Relaxed structures: BaSi3 on amorphous HfO2

The learned potential PET-MAD made the oxide and the electrode by melting and quenching. DFT then relaxed the atoms toward forces of 0.1 eV/Å.

A periodic stack of oxide and electrode (Ba12Hf42O84Si34), relaxed in r2SCAN:
172
Lattice="10.5 0 0 0 10.5 0 0 0 26.9694" pbc="T T T"
O 10.456 10.171 0.014
Hf 3.945 5.854 0.133
Hf 5.362 0.304 0.343
O 8.795 3.127 0.301
O 7.002 9.388 0.799
O 1.165 2.35 0.927
Hf 6.913 7.232 0.923
O 0.067 7.864 1.14
O 5.591 5.823 1.493
O 3.41 4.44 1.593
O 0.542 4.83 1.599
O 3.212 7.031 1.647
O 1.844 10.075 1.729
O 8.914 0.722 1.836
O 4.567 9.778 1.871
O 8.453 6.433 2.147
O 6.138 1.259 2.176
Hf 10.415 9.687 2.153
Hf 1.932 3.441 2.471
Hf 10.393 6.432 2.55
Hf 3.107 8.816 2.729
O 6.472 7.953 2.869
Hf 7.014 9.904 2.865
Hf 4.411 5.585 3.117
O 8.808 8.802 3.251
O 2.905 1.9 3.446
Hf 9.135 1.916 3.532
O 1.038 8.004 3.494
Hf 4.907 1.67 3.694
O 5.074 3.679 3.691
O 0.363 3.058 3.806
O 0.079 0.378 3.888
O 2.458 4.973 3.984
O 4.055 7.414 4.116
O 7.993 3.398 4.233
Hf 7.85 7.094 4.153
O 6.23 5.8 4.294
O 9.593 5.901 4.405
O 5.555 10.304 4.362
O 8.041 0.524 4.473
O 2.605 9.904 4.499
Hf 1.578 1.337 5.025
Hf 6.288 4.028 5.402
Hf 1.353 8.569 5.443
O 5.691 2.063 5.601
Hf 9.544 4.174 5.599
O 9.879 2.043 5.821
O 6.923 7.727 5.837
Hf 4.954 7.259 5.882
O 9.865 8.535 5.899
Hf 9.351 0.001 6.017
Hf 2.464 4.878 5.955
O 2.368 2.856 6.101
O 4.533 5.19 6.175
O 2.389 7.083 6.344
Hf 5.867 0.06 6.41
O 1 10.442 6.399
O 7.875 4.675 6.507
O 0.581 4.767 6.691
O 4.676 8.993 6.724
O 7.712 10.171 7.067
Ba 8.277 7.761 8.158
Si 4.335 0.963 8.475
Ba 1.278 2.723 8.845
Ba 2.409 8.287 9.014
Si 4.82 3.035 9.6
Si 10.251 10.198 9.67
Si 6.327 1.242 9.752
Si 8.646 1.47 9.879
Si 5.463 7.78 10.051
Si 4.774 10.084 10.397
Si 1.379 5.462 10.985
Ba 6.72 4.8 11.439
Si 0.646 0.65 11.717
Si 10.395 8.826 11.689
Si 4.115 2.648 11.892
Si 4.175 7.047 11.899
Si 3.044 0.528 12.035
Si 9.298 2.322 12.031
Si 9.955 4.623 12.118
Si 1.8 7.447 12.212
Si 3.184 4.782 12.328
Ba 7.399 9.917 12.461
Si 7.685 2.615 13.834
Si 5.345 2.119 13.924
Si 4.772 7.995 14.007
Si 4.255 10.376 14.031
Si 0.341 3.793 14.141
Ba 9.827 7.015 14.36
Si 2.448 4.797 14.575
Si 2.652 7.183 14.748
Ba 0.447 0.757 15.41
Si 6.721 7.586 15.408
Si 8.836 3.838 15.491
Si 7.926 9.622 15.74
Si 4.128 3.457 15.763
Si 3.636 10.092 16.304
Si 7.83 5.671 16.571
Si 1.976 8.291 16.738
Si 5.872 9.207 16.953
Ba 6.744 2.01 17.238
Si 3.373 1.81 17.463
Ba 0.641 4.914 17.602
Ba 4.87 6.011 17.944
Ba 8.498 8.375 18.72
Si 1.554 1.831 18.965
Ba 3.696 9.386 19.454
O 6.048 1.935 19.737
O 8.601 0.195 20.141
Hf 4.134 2.536 20.336
O 3.123 4.514 20.473
O 0.16 5.255 20.456
O 6.224 9.148 20.456
O 7.799 6.743 20.732
O 4.941 6.839 20.783
Hf 6.758 0.513 20.899
Hf 1.301 3.611 20.995
Hf 10.323 0.406 21.079
O 4.617 0.706 21.484
O 10.248 2.344 21.495
O 5.352 3.976 21.627
O 1.734 10.135 21.615
Hf 9.321 5.98 21.714
O 10.031 8.695 21.771
O 2.767 2.372 21.928
Hf 6.444 7.764 21.868
Hf 4.046 5.582 22.005
O 8.617 4.251 22.426
O 7.251 1.685 22.461
O 2.326 6.516 22.557
Hf 1.385 8.31 22.637
Hf 3.089 0.617 22.798
O 7.059 9.657 22.923
Hf 6.748 3.566 22.951
O 9.781 0.533 23.073
O 0.945 3.847 23.09
O 8.068 7.219 23.256
O 10.48 6.474 23.379
O 5.099 7.173 23.387
O 3.19 9.114 23.366
Hf 9.833 2.622 23.551
Hf 9.03 9.121 23.739
O 3.534 4.553 23.829
O 5.361 2.372 24.135
Hf 6.692 0.737 24.316
Hf 1.594 5.376 24.276
O 0.579 8.98 24.284
O 7.015 4.879 24.458
O 2.579 1.375 24.642
O 7.985 2.517 24.631
O 9.796 4.288 24.93
Hf 8.818 6.125 24.894
Hf 4.233 8.239 24.902
Hf 3.751 3.038 25.189
O 8.31 10.42 25.17
O 5.282 10.032 25.318
O 2.844 6.801 25.503
O 9.16 8.007 25.529
O 0.052 1.909 25.609
O 2.114 4.104 25.933
O 0.376 6.115 25.987
Hf 7.083 3.802 26.171
Hf 0.702 8.141 26.2
O 2.462 9.328 26.152
O 5.058 4.138 26.353
O 6.762 1.575 26.502
O 5.292 7.34 26.456
Hf 1.84 0.715 26.58
Hf 8.919 1.111 26.692
Hf 0.184 3.874 26.743
O 7.804 5.727 26.656
O 3.75 1.498 26.912

A periodic stack of oxide and electrode (Ba12Hf42O84Si34), relaxed in r2SCAN:
172
Lattice="10.5 0 0 0 10.5 0 0 0 26.2345" pbc="T T T"
Hf 5.349 3.437 0.044
O 0.655 1.336 0.099
O 4.487 1.412 0.289
O 6.604 9.076 0.281
Hf 7.353 0.45 0.448
O 9.295 8.179 0.404
O 7.05 2.39 0.809
Hf 2.411 7.677 0.805
O 0.93 6.035 0.883
O 3.748 9.276 0.894
O 9.024 0.16 1.539
O 3.926 3.457 1.555
O 9.544 3.609 1.76
O 6.064 4.498 1.82
O 3.998 6.845 1.839
O 6.838 7.05 1.782
O 2.291 1.022 1.886
Hf 5.397 8.549 1.864
Hf 0.023 1.652 1.987
O 6.073 0.044 2.217
O 1.403 8.631 2.245
Hf 9.835 8.693 2.328
Hf 4.175 1.523 2.358
Hf 0.146 5.114 2.61
Hf 7.519 3.353 2.668
O 9.397 6.69 2.675
Hf 4.263 5.079 2.787
O 2.203 5.135 3.167
O 0.198 0.179 3.382
O 8.166 8.891 3.427
O 8.717 1.844 3.536
O 0.675 2.824 3.604
O 6.117 2.102 3.672
Hf 7.426 6.884 3.77
O 3.764 0.134 3.928
Hf 7.459 0.261 3.909
O 8.085 4.852 3.937
O 5.724 8.248 3.874
Hf 1.884 9.722 4.04
O 3.642 2.825 4.075
O 5.458 5.562 4.335
O 0.366 8.146 4.41
O 0.299 5.235 4.82
Hf 2.025 3.704 4.894
O 2.986 8.188 4.918
Hf 10.264 1.512 5.172
O 6.177 0.039 5.394
Hf 4.74 1.53 5.423
Hf 1.585 6.775 5.427
O 8.841 0.023 5.483
O 8.52 7.139 5.488
Hf 4.783 8.892 5.596
O 2.964 5.277 5.842
O 0.929 10.242 5.782
Hf 8.844 4.965 5.899
O 9.209 3.018 6.047
O 1.451 2.296 6.099
Hf 9.757 8.772 6.149
Hf 5.122 5.172 6.402
O 5.081 3.108 6.49
O 3.97 0.037 6.564
O 5.218 7.34 6.687
O 7.085 4.988 6.783
O 0.736 7.513 6.968
Ba 7.748 2.612 8.229
Ba 2.06 0.401 8.26
Si 9.231 9.537 8.765
Si 4.117 4.899 9.092
Ba 6.293 7.436 9.199
Ba 0.028 6.316 9.371
Si 0.355 2.77 10.05
Si 7.503 0.033 10.085
Si 3.164 6.876 10.109
Si 2.709 3.32 10.294
Si 9.955 0.577 10.531
Si 5.693 3.828 10.503
Si 4.954 10.434 10.714
Si 7.848 4.89 10.822
Si 8.673 8.655 10.963
Si 4.461 2.079 11.537
Si 2.3 5.268 11.588
Si 9.59 3.668 11.959
Si 6.008 5.209 12.341
Si 4.211 6.764 12.299
Si 10.289 9.617 12.473
Si 4.384 9.128 12.606
Si 0.287 5.559 12.73
Ba 7.417 1.317 12.826
Ba 1.6 1.72 12.987
Si 2.047 8.998 13.332
Ba 8.141 7.185 13.75
Si 4.749 2.705 14.06
Si 6.549 4.181 14.347
Si 2.671 6.925 14.287
Si 5.338 9.178 14.808
Si 9.592 10.155 14.758
Si 0.601 6.036 15.079
Si 5.482 0.933 15.462
Si 2.931 3.154 15.643
Ba 9.473 3.071 15.696
Si 2.106 9.43 15.663
Si 7.411 10.087 15.7
Si 3.877 7.829 16.144
Si 0.054 8.295 16.083
Si 1.831 1.179 16.591
Si 4.099 1.732 17.153
Ba 5.563 4.825 17.483
Ba 1.697 5.112 18.186
Ba 7.997 8.184 18.4
O 7.778 5.613 18.73
Ba 2.284 9.235 18.973
O 1.838 2.898 19.642
O 8.897 2.917 19.551
O 4.031 4.954 19.559
O 7.013 10.358 19.65
Hf 3.707 2.161 19.752
O 5.701 2.752 20.064
O 4.483 8.064 20.113
O 4.032 0.28 20.205
O 0.516 0.477 20.272
Hf 7.433 1.656 20.284
Hf 8.457 4.853 20.336
O 10.446 4.897 20.449
O 1.98 6.612 20.378
Hf 0.21 2.446 20.609
Hf 5.551 9.561 20.846
Hf 3.86 6.35 20.897
O 9.52 8.055 21.07
O 8.968 1.285 21.655
O 7.397 3.775 21.725
Hf 0.443 6.54 21.705
Hf 10.312 9.865 21.75
O 3.557 2.467 21.9
O 1.435 8.6 21.909
O 6.315 1.122 21.969
Hf 5.437 3.133 22.127
O 8.872 5.873 22.268
O 4.256 4.841 22.416
Hf 7.804 7.712 22.405
O 0.839 2.623 22.491
O 6.009 8.961 22.694
O 3.736 7.362 22.945
O 8.635 9.64 22.932
O 1.458 5.4 23.05
O 6.494 6.181 23.164
Hf 2.531 3.539 23.369
Hf 7.764 1.261 23.464
O 0.527 10.382 23.635
Hf 7.799 4.604 23.778
Hf 2.21 8.465 23.787
O 0.176 7.536 23.894
O 6.377 2.943 23.956
O 8.965 2.875 23.971
Hf 4.676 5.97 24.162
Hf 0.226 1.905 24.447
O 2.397 1.795 24.506
O 7.808 8.132 24.539
O 3.63 9.787 24.451
Hf 5.539 9.181 24.604
O 6.442 0.445 24.794
O 0.91 3.813 24.934
O 3.963 4.172 24.897
Hf 9.685 9.121 24.854
O 8.927 0.557 25.134
Hf 0.574 5.725 25.076
O 9.004 5.656 25.192
O 2.516 6.818 25.155
O 6.516 5.044 25.463
O 5.368 7.336 25.479
O 1.412 9.144 25.74
Hf 2.641 0.49 26.042
Hf 7.466 6.89 26.085

A periodic stack of oxide and electrode (Ba12Hf42O84Si34), relaxed in r2SCAN:
172
Lattice="10.5 0 0 0 10.5 0 0 0 26.7444" pbc="T T T"
O 8.094 10.163 0.02
O 0.807 0.353 0.24
Hf 0.641 4.451 0.248
Hf 2.621 9.895 0.259
O 5.732 0.68 0.361
O 9.661 6.135 0.767
Hf 6.161 9.23 0.864
O 2.221 3.329 1.111
O 6.988 5.064 1.211
O 7.713 2.113 1.339
O 9.922 3.396 1.341
O 1.733 5.942 1.34
Hf 9.649 0.873 1.424
O 7.337 7.628 1.422
O 4.322 6.03 1.504
O 4.638 2.767 1.648
Hf 0.28 7.744 1.589
O 3.409 0.38 1.897
O 2.195 8.684 1.893
O 9.66 9.407 2.131
Hf 8.246 3.895 2.391
O 5.049 8.437 2.439
Hf 5.916 1.486 2.479
O 6.914 10.234 2.527
O 0.83 1.244 2.583
Hf 6.089 6.527 2.622
Hf 2.698 2.17 2.696
Hf 2.988 5.649 3.149
O 0.256 7.19 3.414
Hf 3.552 9.377 3.476
O 9.042 1.03 3.592
O 6.92 2.791 3.621
O 7.543 5.436 3.629
O 3.551 3.792 3.728
O 4.598 0.859 3.997
Hf 8.206 9.603 3.969
O 9.427 3.65 4.064
O 4.811 6.132 4.145
O 2.832 7.457 4.137
O 7.318 7.861 4.268
Hf 0.385 0.763 4.532
O 1.858 2.137 4.613
O 1.544 5.026 4.571
O 1.824 9.772 4.613
Hf 0.967 7.887 5.127
O 9.879 9.369 5.189
Hf 8.054 2.284 5.271
O 7.226 0.272 5.383
Hf 7.941 6.291 5.352
O 4.578 9.087 5.35
Hf 10.463 4.405 5.6
Hf 2.948 3.484 5.731
O 9.933 6.389 5.88
Hf 4.245 7.145 5.905
O 9.949 1.924 5.997
Hf 5.153 0.606 6.054
O 8.111 4.308 6.204
O 6.274 2.414 6.388
O 4.221 4.891 6.448
O 6.331 6.401 6.494
O 3.673 1.826 6.562
O 2.328 7.28 6.559
O 1.364 3.876 6.944
Hf 6.075 4.365 7.027
Ba 1.17 1.692 8.432
Ba 8.419 9.25 8.394
Si 4.965 9.666 8.63
Ba 1.848 6.155 8.858
Si 4.956 7.245 9.328
Si 5.194 4.712 9.471
Si 0.827 9.404 9.906
Si 8.46 1.883 10.023
Si 9.093 6.133 10.058
Si 6.428 0.513 10.187
Si 3.298 3.422 10.183
Si 3.171 9.777 10.232
Si 6.965 6.981 10.566
Si 4.308 1.418 10.831
Si 8.572 4.02 11.137
Si 10.177 0.701 11.232
Si 10.496 7.721 11.368
Si 6.338 4.758 11.473
Si 3.8 7.867 11.557
Si 7.019 9.161 11.64
Si 4.338 3.356 12.299
Si 1.838 6.769 12.526
Si 9.153 9.499 12.527
Ba 0.991 3.534 12.855
Si 5.478 8.32 13.186
Ba 2.133 10.088 13.359
Ba 6.987 1.705 13.458
Ba 8.41 6.39 13.671
Ba 4.268 5.581 14.667
Si 1.309 6.917 14.95
Si 8.998 9.876 14.95
Si 10.297 1.452 15.28
Si 4.955 9.232 15.328
Si 3.956 0.88 15.777
Si 7.06 4.078 15.91
Si 0.232 8.74 16.052
Si 0.994 4.856 16.16
Si 9.318 3.384 16.273
Si 6.958 9.999 16.32
Si 1.614 0.466 16.559
Si 6.135 1.796 16.759
Ba 2.83 8.213 17.745
Ba 2.952 2.98 18.04
Si 7.475 3.281 18.147
Ba 9.025 6.247 18.129
Ba 9.221 0.408 18.401
O 0.819 6.555 20.074
O 3.92 4.103 20.236
O 3.66 7.646 20.267
O 0.678 9.974 20.332
O 1.131 2.847 20.45
O 6.34 6.092 20.478
O 9.246 4.746 20.593
O 8.867 8.109 20.762
O 6.348 2.444 20.88
Hf 7.338 4.361 20.984
Hf 0.691 4.729 20.999
O 5.993 9.359 21.041
Hf 4.232 5.908 21.134
Hf 0.369 8.144 21.13
Hf 0.648 1.148 21.386
O 3.428 0.751 21.53
O 9.183 1.111 21.575
Hf 4.452 2.68 21.612
Hf 7.084 7.747 21.573
Hf 4.072 9.16 21.586
O 2.473 5.42 22.167
Hf 7.313 1.399 22.401
O 5.385 4.474 22.41
O 2.036 8.739 22.402
O 4.972 7.312 22.496
O 7.769 5.84 22.742
O 7.766 3.234 22.895
O 0.228 4.409 22.938
O 10.475 7.328 22.962
O 5.357 1.583 23.146
O 1.305 1.233 23.248
O 3.23 2.992 23.338
O 7.128 8.521 23.418
O 4.444 9.627 23.587
Hf 3.41 0.893 23.79
Hf 9.501 5.786 23.908
Hf 2.061 4.53 24
Hf 6.551 4.476 24.123
O 7.583 0.637 24.288
Hf 1.346 8.253 24.285
Hf 5.178 7.928 24.457
O 10.221 9.745 24.466
O 3.17 7.181 24.629
Hf 8.313 9.262 24.888
O 2.209 10.034 24.916
O 5.899 6.058 25.142
Hf 0.498 1.129 25.156
O 8.302 4.784 25.248
O 0.775 5.752 25.156
O 9.018 7.349 25.197
O 1.057 3.164 25.351
O 5.919 3.119 25.574
O 3.37 1.446 25.803
O 3.241 4.819 25.794
O 6.681 8.303 25.853
Hf 7.285 1.568 26.114
O 9.332 1.721 26.059
O 1.469 8.083 26.428
O 4.259 8.566 26.543
Hf 4.041 3.115 26.569
Hf 7.77 6.394 26.572
Hf 3.116 6.727 26.699

A periodic stack of oxide and electrode (Ba12Hf42O84Si34), relaxed in r2SCAN:
172
Lattice="10.5 0 0 0 10.5 0 0 0 26.7673" pbc="T T T"
O 8.857 8.267 0.009
O 9.563 0.139 0.087
Hf 5.432 4.359 0.074
O 4.68 0.45 0.213
Hf 3.149 7.191 0.445
Hf 3.056 1.949 0.583
Hf 7.173 7.168 0.585
O 1.177 1.191 0.807
O 7.14 10.317 0.866
O 9.03 5.954 1
O 8.924 2.807 1.092
O 3.999 5.497 1.212
O 5.24 7.819 1.28
O 2.932 9.081 1.274
O 1.395 6.402 1.351
Hf 7.031 1.808 1.599
O 5.175 2.95 1.74
O 6.665 5.335 1.736
O 0.555 9.328 1.832
Hf 4.963 9.81 1.791
Hf 9.062 9.47 1.87
O 2.45 3.3 2.072
Hf 8.71 4.497 2.301
O 3.347 0.928 2.431
O 7.658 8.042 2.42
O 8.611 0.627 2.852
Hf 2.034 5.179 2.88
O 5.925 0.7 3.029
O 0.061 4.048 3.039
O 7.505 3.077 3.141
Hf 5.061 5.598 3.085
Hf 2.036 10.012 3.089
Hf 3.96 2.845 3.49
O 3.321 6.628 3.589
O 4.183 9.411 3.717
O 0.916 0.914 4.031
O 9.526 8.834 3.977
O 8.349 5.47 4.187
O 5.462 4.074 4.441
Hf 7.609 7.613 4.355
Hf 0.572 2.8 4.479
O 0.705 6.14 4.632
O 5.714 7.015 4.592
O 2.353 3.891 4.713
Hf 8.776 0.299 4.829
O 1.936 8.825 4.822
Hf 5.342 0.188 5.02
O 7.188 9.459 5.047
O 4.107 1.65 5.119
O 9.203 2.311 5.079
Hf 7.213 3.246 5.114
Hf 3.884 7.898 5.15
Hf 0.181 8.218 5.586
O 6.96 1.362 5.692
Hf 9.424 5.462 5.976
O 8.699 7.359 6.052
O 0.275 3.931 6.285
Hf 1.924 5.334 6.321
O 9.905 9.957 6.311
O 4.68 9.32 6.386
O 3.272 6.736 6.623
O 7.865 4.353 6.671
O 0.438 6.608 6.977
Ba 7.821 9.255 7.923
Ba 10.293 2.449 8.498
Si 2.599 4.147 8.782
Ba 6.214 4.579 8.91
Ba 3.596 9.049 9.021
Si 2.904 1.871 9.616
Si 8.307 6.912 9.981
Si 10.433 9.688 10.224
Si 7.697 1.939 10.415
Si 0.08 7.331 10.378
Si 1.206 5.278 10.477
Si 6.423 10.413 10.607
Si 3.498 5.179 10.797
Si 1.225 1.061 11.231
Si 8.294 9.016 11.205
Si 4.008 3.014 11.431
Si 5.074 6.812 11.531
Si 9.627 2.103 11.96
Si 6.314 3.084 11.988
Si 8.897 6.318 12.149
Si 10.35 4.346 12.197
Si 4.968 0.049 12.554
Si 6.471 5.328 12.803
Si 3.964 8.453 12.827
Si 3.087 1.488 12.978
Ba 0.651 9.229 13.569
Si 6.482 1.539 13.769
Ba 2.553 5.307 13.824
Si 8.749 0.988 13.881
Ba 7.114 8.502 14.388
Ba 8.825 4.319 14.98
Si 5.576 4.875 15.019
Si 3.661 8.343 15.188
Si 3.162 1.979 15.368
Si 5.606 2.461 15.732
Si 9.316 1.205 16.175
Si 4.67 6.582 16.344
Si 10.018 7.871 16.35
Si 2.78 10.319 16.308
Si 0.398 10.165 17.115
Si 7.318 1.615 17.43
Ba 1.152 3.27 17.813
Si 9.699 6.19 17.884
Ba 2.305 7.818 18.24
Ba 6.435 4.678 18.311
Ba 7.902 8.979 18.771
O 0.405 8.751 20.009
Hf 0.447 0.233 20.173
O 0.899 2.324 20.194
O 9.009 0.448 20.414
Hf 7.421 1.831 20.423
O 5.497 1.868 20.464
O 7.737 3.737 20.469
O 1.641 5.582 20.528
O 3.659 7.795 20.582
O 5.703 5.597 20.825
Hf 10.466 6.897 20.757
O 8.357 7.351 21.123
O 6.178 9.433 21.053
O 3.04 0.389 21.249
O 3.317 3.827 21.156
Hf 3.765 5.881 21.207
Hf 1.255 3.737 21.588
Hf 7.588 5.324 21.707
O 9.72 5.184 21.769
Hf 4.184 9.306 21.765
Hf 4.206 2.148 21.914
O 0.543 0.202 22.198
O 0.781 7.508 22.389
Hf 7.291 8.553 22.431
O 7.64 1.618 22.514
O 10.317 2.85 22.911
O 2.422 2.488 23.126
O 3.706 6.403 23.094
O 6.891 6.691 23.134
Hf 9.475 1.005 23.175
O 5.24 3.1 23.314
O 2.716 8.985 23.311
O 4.273 0.54 23.372
O 1.445 4.923 23.371
O 5.409 8.704 23.39
Hf 2.108 0.428 23.504
O 7.848 4.253 23.5
O 8.485 9.632 23.661
Hf 9.824 4.66 23.86
Hf 1.821 7.148 23.962
Hf 6.842 2.515 24.318
O 10.179 6.54 24.532
Hf 5.427 6.832 24.542
O 0.427 0.469 24.755
Hf 2.817 4.018 24.752
O 6.416 0.564 24.918
O 8.773 1.758 24.969
Hf 4.695 9.963 25.075
O 4.497 5.163 25.159
O 2.748 0.134 25.523
O 3.937 7.938 25.491
O 2.083 5.747 25.701
O 6.492 8.473 25.685
Hf 7.957 9.944 25.689
O 10.036 4.295 25.838
O 1.652 2.905 25.921
O 6.639 5.866 25.944
O 1.268 8.038 25.915
O 4.111 2.984 26.013
Hf 10.227 2.245 26.418
O 6.76 2.906 26.378
Hf 0.074 6.281 26.488
Hf 1.071 9.931 26.567

A periodic stack of oxide and electrode (Ba12Hf42O84Si34), relaxed in r2SCAN:
172
Lattice="10.5 0 0 0 10.5 0 0 0 27.5699" pbc="T T T"
Hf 1.083 1.517 0.29
Hf 10.076 8.796 0.462
Hf 7.589 1.443 0.619
O 5.611 2.26 0.724
O 9.525 2.293 0.675
O 7.664 5.336 0.665
O 0.918 10.164 1.172
O 8.653 10.218 1.175
O 8.734 7.63 1.426
O 10.267 4.803 1.491
O 6.106 10.357 1.523
O 6.342 7.437 1.673
O 0.801 7.687 1.691
O 3.548 9.488 1.673
O 5.411 4.733 1.84
O 2.384 5.519 1.826
O 0.952 2.256 2.24
O 7.593 2.82 2.235
Hf 7.597 8.994 2.433
Hf 9.592 3.202 2.649
Hf 7.029 5.716 2.631
O 3.691 1.471 2.732
Hf 5.321 2.891 2.752
Hf 1.838 9.082 2.784
Hf 0.807 5.911 2.884
Hf 4.798 10.313 3.16
O 8.905 5.07 3.507
Hf 2.086 2.275 3.828
O 1.214 0.181 3.863
O 0.956 4.088 4
O 6.253 9.235 3.991
O 8.889 9.569 4.017
O 5.971 1.432 4.053
O 3.743 3.526 4.051
O 6.319 4.134 4.229
O 7.396 7.022 4.195
O 1.166 7.578 4.192
O 3.511 9.097 4.212
O 9.134 2.143 4.358
Hf 10.103 0.45 5.045
Hf 7.266 2.37 5.387
Hf 8.555 5.781 5.392
Hf 4.653 4.271 5.649
Hf 7.508 9.019 5.583
O 1.046 2.04 5.662
O 4.863 6.234 5.663
O 0.043 5.768 5.77
Hf 4.156 8.031 5.79
O 7.947 0.486 6.121
O 8.148 4.059 6.25
Hf 0.958 3.991 6.296
O 8.802 7.629 6.299
Hf 0.566 7.74 6.342
O 2.854 4.306 6.544
O 0.117 9.684 6.481
O 5.708 2.847 6.626
O 5.712 8.991 6.568
O 2.525 7.702 6.809
Ba 5.483 0.35 8.417
Si 0.196 4.564 8.774
Ba 7.487 4.479 8.874
Ba 3.246 5.792 8.965
Si 10.486 6.963 9.086
Ba 10.231 10.34 9.132
Si 6.143 7.284 9.934
Si 2.965 9.643 10.017
Si 7.54 1.743 10.446
Si 8.495 7.222 10.599
Si 1.506 7.864 10.691
Si 0.333 3.901 11.018
Si 4.935 8.967 11.212
Si 2.128 0.903 11.532
Si 9.5 2.069 11.665
Si 2.54 3.326 11.722
Si 6.685 10.491 11.773
Si 9.211 5.318 12.065
Si 8.538 9.063 12.118
Si 7.609 3.409 12.326
Si 10.457 0.085 12.532
Si 1.865 6.962 12.846
Ba 5.515 5.846 12.854
Si 3.459 8.664 13.388
Si 2.074 0.198 13.793
Si 2.455 4.552 13.892
Si 10.221 6.52 13.943
Ba 5.095 1.629 14.299
Si 8.319 8.067 14.268
Ba 9.507 2.718 14.869
Si 4.47 7.903 15.441
Si 7.947 10.02 15.6
Si 0.927 5.289 15.658
Si 6.705 6.846 15.732
Si 4.078 4.512 15.789
Si 6.525 4.433 15.972
Ba 0.743 8.949 16.029
Si 2.87 6.38 16.639
Si 5.706 9.63 16.573
Si 7.637 8.353 17.406
Si 5.054 3.177 17.632
Si 4.555 0.834 17.738
Ba 1.984 2.928 17.991
Ba 7.567 0.876 18.718
Ba 9.232 5.671 18.688
Ba 5.146 6.491 18.983
O 7.068 5.109 19.757
O 2.47 2.017 20.394
O 9.305 4.16 21.037
O 0.208 6.644 20.953
O 7.472 1.977 21.309
O 10.24 0.051 21.402
O 5.233 3.335 21.366
Hf 7.327 4.152 21.401
O 5.056 7.784 21.41
O 1.885 9.108 21.41
O 8.54 8.535 21.499
Hf 1.701 0.718 21.642
Hf 3.211 3.449 21.633
O 6.52 10.144 21.604
O 3.819 0.245 21.812
Hf 0.438 4.866 21.81
Hf 10.496 8.392 21.815
Hf 5.512 1.392 22.145
Hf 8.389 0.349 22.285
O 2.637 5.203 22.305
Hf 3.721 8.826 22.327
O 1.178 2.788 22.52
O 7.033 6.063 22.478
Hf 6.803 8.14 22.488
O 4.015 2.346 23.394
O 7.498 3.863 23.536
O 1.712 0.471 23.679
O 9.328 1.503 23.711
O 7.961 9.47 23.74
O 6.683 1.157 23.777
O 0.42 5.777 23.796
O 0.09 8.451 23.82
O 5.046 9.191 23.86
O 2.752 7.922 23.968
O 4.532 5.921 24.138
Hf 2.436 5.607 24.245
Hf 0.628 2.191 24.439
Hf 6.523 5.473 24.392
O 6.591 7.537 24.599
Hf 7.858 2.47 24.923
O 2.253 3.655 24.889
Hf 1.571 9.448 25.053
Hf 6.632 9.935 25.14
Hf 9.926 6.977 25.252
O 9.72 3.301 25.381
O 5.763 3.564 25.368
Hf 4.466 7.611 25.409
Hf 4.03 2.535 25.456
O 8.291 5.748 25.694
O 5.068 0.789 25.813
O 0.673 0.711 25.974
O 2.911 6.402 26.142
O 7.726 0.744 26.237
O 3.25 9.222 26.207
O 0.613 8.319 26.351
O 8.648 8.289 26.445
O 5.684 6.087 26.526
O 0.286 5.792 26.625
O 5.762 8.806 26.732
O 7.643 3.216 26.9
O 3.85 3.969 27.073
O 3.01 1.369 27.209
O 1.062 3.432 27.246
Hf 9.489 4.281 27.178
Hf 7.218 7.191 27.332
Hf 5.873 4.207 27.459
Hf 2.193 5.06 27.487
Hf 4.335 10.355 27.5
